Relaxed surfaces of NiCu2Sn4 (C2/m)

Miller indices refer to the conventional cell with roughly a = 12.4 Å, b = 4.1 Å, c = 5.3 Å, beta = 105.0°. A slab's termination, or an adsorbate's site, needn't be the most stable one. Unless it was free, the lattice is the bulk crystal's, which may come from another functional.

A (10-1) slab (16 Cu, 8 Ni and 32 Sn atoms), relaxed in RPBE:
56
Lattice="4.2245 0 0 0 24.7026 0 0 0 25.1307" pbc="T T F"
Sn 2.112 4.044 7.847
Sn 2.112 16.219 7.894
Cu 0 9.469 8.21
Cu 0 21.605 8.192
Sn 2.112 23.264 8.214
Sn 2.112 11.159 8.335
Sn 0 18.878 8.43
Sn 0 6.762 8.495
Sn 0 1.93 8.861
Sn 0 13.961 8.901
Cu 2.112 8.447 9.324
Cu 2.112 20.553 9.268
Ni 0 24.135 9.603
Ni 2.112 5.776 9.847
Ni 2.112 17.958 9.881
Cu 2.112 3.055 10.49
Cu 2.112 15.216 10.508
Sn 0 9.646 10.844
Sn 0 21.789 10.795
Sn 0 4.756 11.025
Sn 0 16.931 11.001
Sn 2.112 0.106 11.092
Sn 2.112 12.297 11.226
Cu 0 1.901 11.707
Cu 0 14.103 11.721
Sn 2.112 7.427 11.856
Sn 2.112 19.653 11.857
Ni 0 23.809 12.401
Ni 0 11.396 12.729
Sn 2.112 3.075 13.275
Sn 2.112 15.552 13.274
Cu 0 8.601 13.424
Cu 0 21.102 13.409
Sn 2.112 22.908 13.904
Sn 2.112 10.396 14.039
Sn 0 5.746 14.106
Sn 0 18.274 14.13
Sn 0 0.856 14.286
Sn 0 13.416 14.335
Cu 2.112 7.447 14.641
Cu 2.112 19.989 14.623
Ni 2.112 17.247 15.249
Ni 2.112 4.727 15.284
Ni 0 11.07 15.528
Cu 2.112 2.056 15.806
Cu 2.112 14.652 15.863
Sn 0 21.244 16.23
Sn 0 8.572 16.27
Sn 0 3.74 16.636
Sn 0 16.327 16.701
Sn 2.112 24.046 16.796
Cu 0 1.033 16.921
Sn 2.112 11.941 16.916
Cu 0 13.6 16.939
Sn 2.112 18.986 17.237
Sn 2.112 6.459 17.283

A (10-1) slab with H added as an adsorbate (32 Cu, 1 H, 16 Ni and 64 Sn atoms), relaxed in RPBE with the first 58 atoms held:
113
Lattice="8.449 0 0 0 24.7026 0 0 0 25.1307" pbc="T T F"
Sn 2.112 4.044 6.597
Sn 6.337 4.044 6.597
Sn 2.112 16.219 6.644
Sn 6.337 16.219 6.644
Cu 0 21.605 6.942
Cu 4.224 21.605 6.942
Cu 0 9.469 6.96
Cu 4.224 9.469 6.96
Sn 2.112 23.264 6.964
Sn 6.337 23.264 6.964
Sn 2.112 11.159 7.085
Sn 6.337 11.159 7.085
Sn 0 6.762 7.245
Sn 4.224 6.762 7.245
Sn 0 18.878 7.18
Sn 4.224 18.878 7.18
Sn 0 1.93 7.611
Sn 4.224 1.93 7.611
Sn 0 13.961 7.651
Sn 4.224 13.961 7.651
Cu 2.112 20.553 8.018
Cu 6.337 20.553 8.018
Cu 2.112 8.447 8.074
Cu 6.337 8.447 8.074
Ni 0 24.135 8.353
Ni 4.224 24.135 8.353
Ni 2.112 5.776 8.597
Ni 6.337 5.776 8.597
Ni 2.112 17.958 8.631
Ni 6.337 17.958 8.631
Cu 2.112 3.055 9.24
Cu 6.337 3.055 9.24
Cu 2.112 15.216 9.258
Cu 6.337 15.216 9.258
Sn 0 21.789 9.545
Sn 4.224 21.789 9.545
Sn 0 9.646 9.594
Sn 4.224 9.646 9.594
Sn 2.112 0.106 9.842
Sn 6.337 0.106 9.842
Sn 0 4.756 9.775
Sn 4.224 4.756 9.775
Sn 0 16.931 9.751
Sn 4.224 16.931 9.751
Sn 2.112 12.297 9.976
Sn 6.337 12.297 9.976
Cu 0 1.901 10.457
Cu 4.224 1.901 10.457
Cu 0 14.103 10.471
Cu 4.224 14.103 10.471
Sn 2.112 7.427 10.606
Sn 6.337 7.427 10.606
Sn 2.112 19.653 10.607
Sn 6.337 19.653 10.607
Ni 0 23.809 11.151
Ni 4.224 23.809 11.151
Ni 0 11.396 11.479
Ni 4.224 11.396 11.479
Sn 2.108 3.101 12.019
Sn 6.337 3.102 12.018
Sn 2.11 15.549 12.032
Sn 6.339 15.558 12.036
Cu 4.226 21.074 12.134
Cu 0.001 8.614 12.172
Cu 4.224 8.603 12.161
Cu 8.446 21.093 12.153
Sn 2.113 22.877 12.611
Sn 6.343 22.886 12.65
Sn 0.001 5.771 12.847
Sn 4.229 5.762 12.836
Sn 2.118 10.389 12.792
Sn 6.331 10.389 12.792
Sn 4.224 18.269 12.891
Sn 8.447 18.268 12.89
Sn 4.211 0.866 13.029
Sn 8.443 0.853 13.045
Sn 4.226 13.414 13.084
Sn 8.447 13.412 13.086
Cu 2.117 7.458 13.387
Cu 6.336 7.459 13.386
Cu 2.109 19.996 13.368
Cu 6.337 20.002 13.372
Ni 6.342 4.747 14.035
Ni 2.112 4.753 14.029
Ni 2.11 17.239 14.015
Ni 6.336 17.25 14.026
Ni -0.001 11.069 14.27
Ni 4.224 11.085 14.292
Cu 6.344 2.069 14.533
Cu 2.111 2.068 14.55
Cu 2.111 14.629 14.622
Cu 6.336 14.63 14.622
Sn 0.001 8.584 15.025
Sn 4.225 8.589 15.015
Sn 4.194 21.219 14.964
Sn 0.01 21.265 14.973
Sn 0.006 3.743 15.358
Sn 4.227 3.782 15.363
Sn 4.222 16.286 15.433
Sn 8.447 16.285 15.431
Sn 2.231 24.058 15.486
Sn 6.237 24.084 15.598
Cu 0.046 1.05 15.689
Cu 4.236 1.138 15.693
Sn 2.106 11.921 15.69
Sn 6.342 11.921 15.69
Cu 4.224 13.566 15.686
Cu 8.448 13.57 15.689
Sn 2.117 6.487 16.029
Sn 6.336 6.492 16.028
Sn 2.098 19.012 15.972
Sn 6.341 19.034 15.974
H 8.032 24.547 16.616

A (10-1) slab with H added as an adsorbate (32 Cu, 1 H, 16 Ni and 64 Sn atoms), relaxed in RPBE with the first 58 atoms held:
113
Lattice="8.449 0 0 0 24.7026 0 0 0 25.1307" pbc="T T F"
Sn 2.112 4.044 6.597
Sn 6.337 4.044 6.597
Sn 2.112 16.219 6.644
Sn 6.337 16.219 6.644
Cu 0 21.605 6.942
Cu 4.224 21.605 6.942
Cu 0 9.469 6.96
Cu 4.224 9.469 6.96
Sn 2.112 23.264 6.964
Sn 6.337 23.264 6.964
Sn 2.112 11.159 7.085
Sn 6.337 11.159 7.085
Sn 0 6.762 7.245
Sn 4.224 6.762 7.245
Sn 0 18.878 7.18
Sn 4.224 18.878 7.18
Sn 0 1.93 7.611
Sn 4.224 1.93 7.611
Sn 0 13.961 7.651
Sn 4.224 13.961 7.651
Cu 2.112 20.553 8.018
Cu 6.337 20.553 8.018
Cu 2.112 8.447 8.074
Cu 6.337 8.447 8.074
Ni 0 24.135 8.353
Ni 4.224 24.135 8.353
Ni 2.112 5.776 8.597
Ni 6.337 5.776 8.597
Ni 2.112 17.958 8.631
Ni 6.337 17.958 8.631
Cu 2.112 3.055 9.24
Cu 6.337 3.055 9.24
Cu 2.112 15.216 9.258
Cu 6.337 15.216 9.258
Sn 0 21.789 9.545
Sn 4.224 21.789 9.545
Sn 0 9.646 9.594
Sn 4.224 9.646 9.594
Sn 2.112 0.106 9.842
Sn 6.337 0.106 9.842
Sn 0 4.756 9.775
Sn 4.224 4.756 9.775
Sn 0 16.931 9.751
Sn 4.224 16.931 9.751
Sn 2.112 12.297 9.976
Sn 6.337 12.297 9.976
Cu 0 1.901 10.457
Cu 4.224 1.901 10.457
Cu 0 14.103 10.471
Cu 4.224 14.103 10.471
Sn 2.112 7.427 10.606
Sn 6.337 7.427 10.606
Sn 2.112 19.653 10.607
Sn 6.337 19.653 10.607
Ni 0 23.809 11.151
Ni 4.224 23.809 11.151
Ni 0 11.396 11.479
Ni 4.224 11.396 11.479
Sn 2.116 3.072 12.02
Sn 6.333 3.072 12.02
Sn 2.097 15.579 12.021
Sn 6.352 15.579 12.021
Cu 4.224 8.55 12.133
Cu 4.224 21.1 12.149
Cu 0 8.643 12.206
Cu 0 21.1 12.15
Sn 2.111 22.888 12.653
Sn 6.338 22.888 12.653
Sn 0 5.686 12.779
Sn 4.224 5.718 12.846
Sn 2.155 10.388 12.788
Sn 6.294 10.388 12.788
Sn 0 18.292 12.854
Sn 4.224 18.288 12.856
Sn 0 0.846 13.04
Sn 4.224 0.844 13.041
Sn 0 13.39 13.121
Sn 4.224 13.435 13.077
Cu 2.125 7.42 13.382
Cu 6.324 7.42 13.382
Cu 2.114 20.007 13.372
Cu 6.335 20.007 13.372
Ni 2.107 4.727 14.033
Ni 6.342 4.727 14.033
Ni 2.111 17.293 13.991
Ni 6.338 17.293 13.991
Ni 0 10.96 14.256
Ni 4.224 11.158 14.355
Cu 2.112 2.048 14.561
Cu 6.337 2.048 14.561
Cu 2.1 14.728 14.608
Cu 6.349 14.728 14.608
Sn 0 8.296 14.967
Sn 4.224 8.626 14.973
Sn 0 21.28 14.974
Sn 4.224 21.283 14.974
Sn 0 3.746 15.369
Sn 4.224 3.71 15.384
Sn 4.224 16.394 15.446
Sn 0 16.425 15.458
H 0 10.228 15.621
Sn 2.103 24.048 15.551
Sn 6.346 24.048 15.551
Cu 0 1.045 15.67
Cu 4.224 1.017 15.673
Sn 2.09 12.075 15.652
Sn 6.359 12.075 15.652
Cu 0 13.733 15.731
Cu 4.224 13.703 15.67
Sn 2.257 6.428 16.05
Sn 6.192 6.428 16.05
Sn 2.124 19.041 15.986
Sn 6.325 19.041 15.986

A (10-1) slab with CO added as an adsorbate (1 C, 32 Cu, 16 Ni, 1 O and 64 Sn atoms), relaxed in RPBE with the first 58 atoms held:
114
Lattice="8.449 0 0 0 24.7026 0 0 0 25.1307" pbc="T T F"
Sn 2.112 4.044 6.597
Sn 6.337 4.044 6.597
Sn 2.112 16.219 6.644
Sn 6.337 16.219 6.644
Cu 0 21.605 6.942
Cu 4.224 21.605 6.942
Cu 0 9.469 6.96
Cu 4.224 9.469 6.96
Sn 2.112 23.264 6.964
Sn 6.337 23.264 6.964
Sn 2.112 11.159 7.085
Sn 6.337 11.159 7.085
Sn 0 6.762 7.245
Sn 4.224 6.762 7.245
Sn 0 18.878 7.18
Sn 4.224 18.878 7.18
Sn 0 1.93 7.611
Sn 4.224 1.93 7.611
Sn 0 13.961 7.651
Sn 4.224 13.961 7.651
Cu 2.112 20.553 8.018
Cu 6.337 20.553 8.018
Cu 2.112 8.447 8.074
Cu 6.337 8.447 8.074
Ni 0 24.135 8.353
Ni 4.224 24.135 8.353
Ni 2.112 5.776 8.597
Ni 6.337 5.776 8.597
Ni 2.112 17.958 8.631
Ni 6.337 17.958 8.631
Cu 2.112 3.055 9.24
Cu 6.337 3.055 9.24
Cu 2.112 15.216 9.258
Cu 6.337 15.216 9.258
Sn 0 21.789 9.545
Sn 4.224 21.789 9.545
Sn 0 9.646 9.594
Sn 4.224 9.646 9.594
Sn 2.112 0.106 9.842
Sn 6.337 0.106 9.842
Sn 0 4.756 9.775
Sn 4.224 4.756 9.775
Sn 0 16.931 9.751
Sn 4.224 16.931 9.751
Sn 2.112 12.297 9.976
Sn 6.337 12.297 9.976
Cu 0 1.901 10.457
Cu 4.224 1.901 10.457
Cu 0 14.103 10.471
Cu 4.224 14.103 10.471
Sn 2.112 7.427 10.606
Sn 6.337 7.427 10.606
Sn 2.112 19.653 10.607
Sn 6.337 19.653 10.607
Ni 0 23.809 11.151
Ni 4.224 23.809 11.151
Ni 0 11.396 11.479
Ni 4.224 11.396 11.479
Sn 2.098 3.088 12.023
Sn 6.351 3.088 12.023
Sn 2.106 15.556 12.036
Sn 6.343 15.556 12.036
Cu 0 21.077 12.149
Cu 4.224 21.062 12.135
Cu 0 8.632 12.178
Cu 4.224 8.605 12.159
Sn 2.126 22.862 12.605
Sn 6.323 22.862 12.605
Sn 0 5.789 12.82
Sn 4.224 5.762 12.81
Sn 2.124 10.393 12.794
Sn 6.325 10.393 12.794
Sn 0 18.271 12.89
Sn 4.224 18.259 12.885
Sn 4.224 0.845 13.037
Sn 0 0.804 13.132
Sn 0 13.411 13.092
Sn 4.224 13.424 13.08
Cu 2.12 7.463 13.389
Cu 6.329 7.463 13.389
Cu 2.112 19.993 13.376
Cu 6.337 19.993 13.376
Ni 2.115 4.765 14.003
Ni 6.334 4.765 14.003
Ni 2.113 17.251 14.021
Ni 6.336 17.251 14.021
Ni 0 11.057 14.259
Ni 4.224 11.108 14.297
Cu 2.097 2.087 14.551
Cu 6.352 2.087 14.551
Cu 2.111 14.64 14.627
Cu 6.338 14.64 14.627
Sn 0 8.574 15.027
Sn 4.224 8.607 15.014
Sn 4.224 21.24 14.963
Sn 0 21.261 14.973
Sn 0 3.823 15.337
Sn 4.224 3.787 15.35
Sn 0 16.303 15.443
Sn 4.224 16.299 15.445
Sn 2.229 24.038 15.449
Sn 6.22 24.038 15.449
Cu 4.224 1.127 15.675
Sn 2.098 11.93 15.688
Sn 6.351 11.93 15.688
Cu 0 13.587 15.697
Cu 4.224 13.572 15.679
Cu 0 1.099 15.812
Sn 2.139 6.478 16.029
Sn 6.31 6.478 16.029
Sn 2.115 19.021 15.983
Sn 6.334 19.021 15.983
C 0 0.986 17.671
O 0 0.922 18.823

A (10-1) slab with CO added as an adsorbate (1 C, 32 Cu, 16 Ni, 1 O and 64 Sn atoms), relaxed in RPBE with the first 58 atoms held:
114
Lattice="8.449 0 0 0 24.7026 0 0 0 25.1307" pbc="T T F"
Sn 2.112 4.044 6.597
Sn 6.337 4.044 6.597
Sn 2.112 16.219 6.644
Sn 6.337 16.219 6.644
Cu 0 21.605 6.942
Cu 4.224 21.605 6.942
Cu 0 9.469 6.96
Cu 4.224 9.469 6.96
Sn 2.112 23.264 6.964
Sn 6.337 23.264 6.964
Sn 2.112 11.159 7.085
Sn 6.337 11.159 7.085
Sn 0 6.762 7.245
Sn 4.224 6.762 7.245
Sn 0 18.878 7.18
Sn 4.224 18.878 7.18
Sn 0 1.93 7.611
Sn 4.224 1.93 7.611
Sn 0 13.961 7.651
Sn 4.224 13.961 7.651
Cu 2.112 20.553 8.018
Cu 6.337 20.553 8.018
Cu 2.112 8.447 8.074
Cu 6.337 8.447 8.074
Ni 0 24.135 8.353
Ni 4.224 24.135 8.353
Ni 2.112 5.776 8.597
Ni 6.337 5.776 8.597
Ni 2.112 17.958 8.631
Ni 6.337 17.958 8.631
Cu 2.112 3.055 9.24
Cu 6.337 3.055 9.24
Cu 2.112 15.216 9.258
Cu 6.337 15.216 9.258
Sn 0 21.789 9.545
Sn 4.224 21.789 9.545
Sn 0 9.646 9.594
Sn 4.224 9.646 9.594
Sn 2.112 0.106 9.842
Sn 6.337 0.106 9.842
Sn 0 4.756 9.775
Sn 4.224 4.756 9.775
Sn 0 16.931 9.751
Sn 4.224 16.931 9.751
Sn 2.112 12.297 9.976
Sn 6.337 12.297 9.976
Cu 0 1.901 10.457
Cu 4.224 1.901 10.457
Cu 0 14.103 10.471
Cu 4.224 14.103 10.471
Sn 2.112 7.427 10.606
Sn 6.337 7.427 10.606
Sn 2.112 19.653 10.607
Sn 6.337 19.653 10.607
Ni 0 23.809 11.151
Ni 4.224 23.809 11.151
Ni 0 11.396 11.479
Ni 4.224 11.396 11.479
Sn 2.108 3.107 12.009
Sn 6.341 3.107 12.009
Sn 2.039 15.492 12.038
Sn 6.41 15.493 12.038
Cu 4.224 21.075 12.147
Cu 4.225 8.644 12.164
Cu 0 8.651 12.204
Cu 0 21.082 12.151
Sn 2.114 22.878 12.656
Sn 6.334 22.878 12.656
Sn 0 5.774 12.842
Sn 4.225 5.807 12.848
Sn 2.085 10.429 12.814
Sn 6.364 10.429 12.814
Sn 4.224 18.211 12.869
Sn 0 18.266 12.912
Sn 0 0.853 13.033
Sn 4.224 0.852 13.037
Sn 4.225 13.433 13.056
Sn 0 13.27 13.16
Cu 2.094 7.507 13.401
Cu 6.356 7.507 13.401
Cu 2.124 19.974 13.362
Cu 6.325 19.974 13.362
Ni 2.114 4.76 14.01
Ni 6.335 4.76 14.01
Ni 2.103 17.188 14.009
Ni 6.346 17.188 14.009
Ni 4.224 11.073 14.253
Cu 2.115 2.086 14.542
Cu 6.334 2.086 14.542
Cu 2.101 14.541 14.624
Cu 6.348 14.541 14.624
Sn 4.225 8.57 15.019
Sn 0 21.228 14.976
Sn 4.225 21.22 14.973
Sn 0 8.695 15.08
Sn 0 3.757 15.358
Sn 4.224 3.788 15.37
Sn 0 16.202 15.4
Sn 4.224 16.242 15.416
Sn 2.123 24.086 15.536
Sn 6.326 24.086 15.536
Cu 0 1.057 15.656
Cu 4.224 1.084 15.662
Cu 4.224 13.553 15.691
Sn 2.19 11.881 15.774
Sn 6.259 11.881 15.774
Cu 0 13.461 15.774
Sn 2.061 6.467 16.017
Sn 6.388 6.467 16.017
Sn 2.116 18.972 15.956
Sn 6.333 18.972 15.956
Ni 0 10.873 16.496
C 0 10.198 18.131
O 0 9.775 19.213
